Relaxed structures: Fm-3m ZrN(100) on Fm-3m NaF(100)

5 cells of ZrN(100) on 5 of NaF(100), with [03-1] along [01-3]; the film is strained by −0.8% and −0.8% in the plane and +0.5% along its normal. The learned potential PET-MAD placed the film on the substrate, for up to three pairs of terminations. DFT then relaxed up to 6 Å on each side of the interface, with the rest of the substrate held and the rest of the film rigid, and the same atoms of each slab alone.

The interface (40 F, 30 N, 40 Na and 30 Zr atoms), relaxed in r2SCAN+rVV10:
140
Lattice="3.2144 6.4288 0 -6.4288 3.2144 0 0 0 44.8" pbc="T T F"
Na -1.607 1.605 7.139
F -6.427 3.213 7.103
F -3.212 3.213 7.103
F 0.002 3.213 7.103
Na -4.821 4.819 7.139
Na -1.607 4.819 7.139
Na 1.608 4.819 7.139
F -3.212 6.427 7.103
F 0.002 6.427 7.103
Na -1.607 8.033 7.139
F -1.6 1.611 9.419
Na -6.423 3.217 9.413
Na -3.209 3.217 9.413
Na 0.006 3.217 9.413
F -4.814 4.825 9.419
F -1.6 4.825 9.419
F 1.615 4.825 9.419
Na -3.209 6.432 9.413
Na 0.006 6.432 9.413
F -1.6 8.04 9.419
F 0 0 11.707
Na -1.607 1.607 11.707
F -3.214 3.214 11.707
F 0 3.214 11.707
Na -4.822 4.822 11.707
Na -1.607 4.822 11.707
Na 1.607 4.822 11.707
F -3.214 6.429 11.707
F 0 6.429 11.707
Na -1.607 8.036 11.707
Na 0 0 13.98
F -1.607 1.607 13.98
Na -3.214 3.214 13.98
Na 0 3.214 13.98
F -4.822 4.822 13.98
F -1.607 4.822 13.98
F 1.607 4.822 13.98
Na -3.214 6.429 13.98
Na 0 6.429 13.98
F -1.607 8.036 13.98
F 0 0 16.253
Na -1.607 1.607 16.253
F -3.214 3.214 16.253
F 0 3.214 16.253
Na -4.822 4.822 16.253
Na -1.607 4.822 16.253
Na 1.607 4.822 16.253
F -3.214 6.429 16.253
F 0 6.429 16.253
Na -1.607 8.036 16.253
Na -3.217 3.211 18.548
Na 0.003 3.215 18.548
F -1.612 4.822 18.55
F -1.602 1.604 18.55
F -4.821 4.82 18.555
F 1.607 4.824 18.553
Na -3.217 6.431 18.561
Na 0 6.427 18.551
F -1.607 8.03 18.552
Na -3.211 9.638 18.561
Na -1.595 1.628 20.841
F -3.244 3.201 20.834
F 0.03 3.222 20.834
Na -1.619 4.795 20.84
Na -4.821 4.819 20.857
Na 1.579 4.823 20.853
F 0.001 6.426 20.853
F -3.214 6.477 20.883
Na -1.578 8.028 20.852
F -3.214 9.589 20.883
F -1.598 1.629 23.035
F -1.615 4.792 23.034
F -4.821 4.817 23.091
Na -3.232 3.243 23.228
Na 0.02 3.178 23.228
Na -3.186 6.443 23.152
Na 0.002 6.424 23.157
Na 3.188 6.406 23.151
F 1.528 4.859 23.471
F -1.525 7.988 23.478
N 0.632 2.89 26.026
N -3.849 3.524 26.026
N -1.282 5.464 26.05
N 1.279 7.378 26.049
Zr 0.993 5.125 26.119
Zr -0.996 7.718 26.118
N -3.216 8.028 26.082
Zr -1.609 3.206 26.211
Zr -6.099 3.87 26.24
Zr -3.547 5.758 26.24
N 0.972 5.135 28.328
N -0.975 7.707 28.327
N 0.316 0.642 28.379
Zr 0.638 2.899 28.418
N -1.609 3.207 28.36
Zr -3.856 3.514 28.418
Zr -1.271 5.466 28.398
N -3.534 5.771 28.379
Zr 1.268 7.376 28.398
Zr -3.216 8.028 28.415
N 0.641 2.885 30.679
Zr -1.609 3.207 30.679
N -3.859 3.528 30.679
Zr -6.109 3.849 30.679
Zr 0.963 5.135 30.679
N -1.287 5.457 30.679
Zr -3.537 5.778 30.679
N 1.284 7.385 30.679
Zr -0.966 7.707 30.679
N -3.216 8.028 30.679
Zr 0.641 2.885 32.979
N -1.609 3.207 32.979
Zr -3.859 3.528 32.979
N -6.109 3.849 32.979
N 0.963 5.135 32.979
Zr -1.287 5.457 32.979
N -3.537 5.778 32.979
Zr 1.284 7.385 32.979
N -0.966 7.707 32.979
Zr -3.216 8.028 32.979
N 0.641 2.884 35.293
Zr -1.61 3.205 35.261
N -3.859 3.527 35.293
Zr -6.11 3.848 35.261
Zr 0.961 5.134 35.261
N -1.287 5.455 35.293
Zr -3.539 5.777 35.261
N 1.284 7.384 35.293
Zr -0.967 7.705 35.261
N -3.216 8.027 35.293
Zr 0.641 2.885 37.452
Zr -3.859 3.528 37.452
Zr -1.288 5.457 37.452
Zr 1.284 7.385 37.452
Zr -3.216 8.028 37.452
N -1.608 3.207 37.659
N -6.108 3.849 37.659
N 0.963 5.135 37.659
N -3.537 5.778 37.659
N -0.965 7.707 37.659

The strained slab of Fm-3m ZrN(100) alone (30 N and 30 Zr atoms), relaxed in r2SCAN+rVV10:
60
Lattice="3.2144 6.4288 0 -6.4288 3.2144 0 0 0 25.6" pbc="T T F"
N 0.644 2.885 7.018
N -3.856 3.528 7.018
N -1.285 5.457 7.018
N 1.287 7.386 7.018
N -3.213 8.028 7.018
Zr -1.606 3.207 7.165
Zr -6.106 3.85 7.166
Zr 0.966 5.136 7.166
Zr -3.534 5.779 7.166
Zr -0.963 7.707 7.166
N -1.606 3.207 9.321
N -6.106 3.85 9.321
N 0.966 5.136 9.321
N -3.535 5.779 9.321
N -0.963 7.707 9.321
Zr 0.644 2.886 9.387
Zr -3.856 3.529 9.387
Zr -1.284 5.457 9.387
Zr 1.287 7.386 9.387
Zr -3.213 8.029 9.387
N 0.644 2.886 11.65
Zr -1.606 3.207 11.65
N -3.856 3.529 11.65
Zr -6.106 3.85 11.65
Zr 0.966 5.136 11.65
N -1.285 5.457 11.65
Zr -3.535 5.779 11.65
N 1.287 7.386 11.65
Zr -0.963 7.707 11.65
N -3.213 8.029 11.65
Zr 0.644 2.886 13.951
N -1.606 3.207 13.951
Zr -3.856 3.529 13.951
N -6.106 3.85 13.951
N 0.966 5.136 13.951
Zr -1.285 5.457 13.951
N -3.535 5.779 13.951
Zr 1.287 7.386 13.951
N -0.963 7.707 13.951
Zr -3.213 8.029 13.951
Zr -1.607 3.206 16.233
Zr -6.107 3.849 16.233
Zr 0.964 5.134 16.233
Zr -3.536 5.777 16.233
Zr -0.965 7.706 16.233
N 0.644 2.884 16.265
N -3.856 3.527 16.265
N -1.285 5.456 16.265
N 1.287 7.385 16.265
N -3.213 8.027 16.265
Zr 0.644 2.886 18.424
Zr -3.856 3.529 18.424
Zr -1.285 5.457 18.424
Zr 1.287 7.386 18.424
Zr -3.214 8.029 18.424
N -1.605 3.207 18.631
N -6.106 3.85 18.631
N 0.966 5.136 18.631
N -3.534 5.779 18.631
N -0.963 7.707 18.631
